Relaxed surfaces of Sc2Si2O7 (Fd-3m)

Miller indices refer to the conventional cell with roughly a = 9.3 Å. A slab's termination, or an adsorbate's site, needn't be the most stable one. Unless it was free, the lattice is the bulk crystal's, which may come from another functional.

A (110) slab (84 O, 24 Sc and 24 Si atoms), relaxed in r2SCAN with the first 40 atoms held:
132
Lattice="6.5661 0 0 0 9.2859 0 0 0 34.5983" pbc="T T F"
O 3.618 3.482 14.351
O 6.231 3.482 14.351
O 0.335 5.804 14.351
O 2.948 5.804 14.351
Sc 0 0 15.658
Sc 3.283 0 15.658
O 1.642 1.161 15.658
O 4.925 1.634 15.658
O 1.642 3.956 15.658
Si 0 4.643 15.658
Si 3.283 4.643 15.658
O 4.925 5.33 15.658
O 1.642 7.652 15.658
O 4.925 8.125 15.658
O 3.618 3.482 16.964
O 6.231 3.482 16.964
O 0.335 5.804 16.964
O 2.948 5.804 16.964
Sc 1.642 2.321 17.299
Si 4.925 2.321 17.299
Si 1.642 6.964 17.299
Sc 4.925 6.964 17.299
O 3.618 1.161 17.634
O 6.231 1.161 17.634
O 0.335 8.125 17.634
O 2.948 8.125 17.634
Si 0 0 18.941
Si 3.283 0 18.941
O 1.642 0.687 18.941
O 4.925 3.009 18.941
O 1.642 3.482 18.941
Sc 0 4.643 18.941
Sc 3.283 4.643 18.941
O 4.925 5.804 18.941
O 1.642 6.277 18.941
O 4.925 8.599 18.941
O 3.618 1.161 20.247
O 6.231 1.161 20.247
O 0.335 8.125 20.247
O 2.948 8.125 20.247
O 0.293 7.94 7.187
O 2.99 7.94 7.187
Sc 4.925 6.67 7.509
Si 1.642 6.944 7.659
O 0.36 5.659 7.776
O 2.923 5.659 7.776
O 4.925 5.005 8.787
O 1.642 0.974 8.945
O 4.925 1.177 8.928
Sc 3.285 9.151 8.929
Sc 6.564 9.151 8.929
O 1.642 3.985 9.11
O 4.925 7.809 9.082
Si 0.06 4.673 9.156
Si 3.224 4.673 9.156
O 1.642 7.501 9.227
O 3.638 3.252 10.013
O 6.211 3.252 10.013
Si 4.925 2.115 10.437
Sc 1.642 2.288 10.421
O 0.259 5.717 10.476
O 3.025 5.717 10.476
Si 1.642 6.923 10.832
Sc 4.925 7.106 10.917
O 3.606 1.122 11.038
O 6.243 1.122 11.038
O 0.324 8.061 11.132
O 2.959 8.061 11.132
O 4.925 3.072 12.295
O 1.642 3.434 12.255
Si 0.011 0.014 12.356
Si 3.272 0.014 12.356
O 1.642 0.645 12.401
O 4.925 5.793 12.434
O 1.642 6.245 12.41
O 4.925 8.618 12.395
Sc 3.294 4.596 12.485
Sc 6.555 4.596 12.485
O 3.619 1.182 13.652
O 6.23 1.182 13.652
O 0.327 8.132 13.7
O 2.956 8.132 13.7
Sc 1.642 2.237 13.909
Si 4.925 2.333 13.97
Si 1.642 6.983 14.029
Sc 4.925 6.953 14.054
Sc 1.642 2.31 20.545
Si 4.925 2.34 20.569
Si 1.642 6.976 20.629
Sc 4.925 6.88 20.689
O 3.61 3.489 20.898
O 6.239 3.489 20.898
O 0.336 5.825 20.947
O 2.947 5.825 20.947
Sc 0.011 9.239 22.113
Sc 3.272 9.239 22.113
O 1.642 1.15 22.165
O 4.925 1.602 22.188
O 1.642 3.975 22.203
Si 3.294 4.657 22.242
Si 6.555 4.657 22.242
O 4.925 5.288 22.197
O 1.642 7.715 22.303
O 4.925 8.077 22.343
O 3.607 3.419 23.467
O 6.242 3.419 23.467
O 0.323 5.765 23.561
O 2.96 5.765 23.561
Sc 1.642 2.463 23.681
Si 4.925 2.28 23.766
O 3.542 1.074 24.122
O 6.308 1.074 24.122
Si 1.642 6.758 24.161
Sc 4.925 6.931 24.177
O 0.355 7.895 24.585
O 2.928 7.895 24.585
Si 3.343 0.03 25.442
Si 6.507 0.03 25.442
O 4.925 2.859 25.371
O 1.642 3.167 25.516
O 4.925 8.628 25.488
Sc 0.002 4.508 25.669
Sc 3.281 4.508 25.669
O 4.925 5.617 25.653
O 1.642 5.82 25.671
O 1.642 0.362 25.811
O 3.643 1.016 26.822
O 6.206 1.016 26.822
Si 4.925 2.301 26.939
Sc 1.642 2.027 27.089
O 3.576 3.297 27.412
O 6.273 3.297 27.412
